Relaxed crystal structures

ZnFe2CrO6 (R3), relaxed in r2SCAN+U:
{"group": "R3", "cell": {"a": 5.057, "c": 13.49}, "sites": [["Fe", "3a", 0, 0, 0.358], ["Fe", "3a", 0, 0, 0.6475], ["Cr", "3a", 0, 0, 0.1492], ["Zn", "3a", 0, 0, 0.8661], ["O", "9b", 0.2822, 0.9804, 0.2463], ["O", "9b", 0.6668, 0.9738, 0.7473]]}

ZnFe2O4 (R3m), relaxed in r2SCAN+U:
{"group": "R3m", "cell": {"a": 5.964, "c": 14.588}, "sites": [["Zn", "3a", 0, 0, 0.377], ["Fe", "3a", 0, 0, 0.6214], ["Zn", "3a", 0, 0, 0.0001], ["Fe", "9b", 0.502, 0.498, 0.4983], ["O", "3a", 0, 0, 0.2411], ["O", "3a", 0, 0, 0.7537], ["O", "9b", 0.1556, 0.8444, 0.0891], ["O", "9b", 0.84, 0.16, 0.9101]]}
